Relaxed structures from a DFT study of gaseous Mo(CO)(PH3); name: carbonyl(phosphine)molybdenum

They can include metastable forms and fragments. An ion may have rearranged or come apart. Learned potentials proposed many of the starting structures.

The neutral form of Mo(CO)(PH3) (1 C, 3 H, 1 Mo, 1 O and 1 P atoms, triplet), relaxed in ωB97X-D3(BJ):
7
pbc="F F F"
Mo -1.705 0.862 0.007
C -0.425 1.18 -1.308
O 0.438 1.322 -2.089
P 0.026 -0.516 0.691
H 1.234 -0.528 -0.039
H -0.165 -1.919 0.755
H 0.598 -0.4 1.983

The cation of Mo(CO)(PH3) (1 C, 3 H, 1 Mo, 1 O and 1 P atoms, charge +1, sextet), relaxed in ωB97X-D3(BJ):
7
pbc="F F F"
Mo -0.243 0.621 -0.684
C -0.827 2.068 -2.279
O -1.123 2.793 -3.079
P 0.425 -1.058 1.166
H 1.769 -1.459 1.215
H -0.221 -2.305 1.163
H 0.22 -0.66 2.497

The anion of Mo(CO)(PH3) (1 C, 3 H, 1 Mo, 1 O and 1 P atoms, charge -1, doublet), relaxed in ωB97X-D3(BJ):
7
pbc="F F F"
Mo -1.124 0.611 -0.192
C 0.322 0.829 -1.311
O 1.279 0.974 -1.996
P -0.107 -1.301 0.596
H -1.328 2.273 0.455
H 1.29 -1.521 0.565
H -0.332 -1.864 1.884
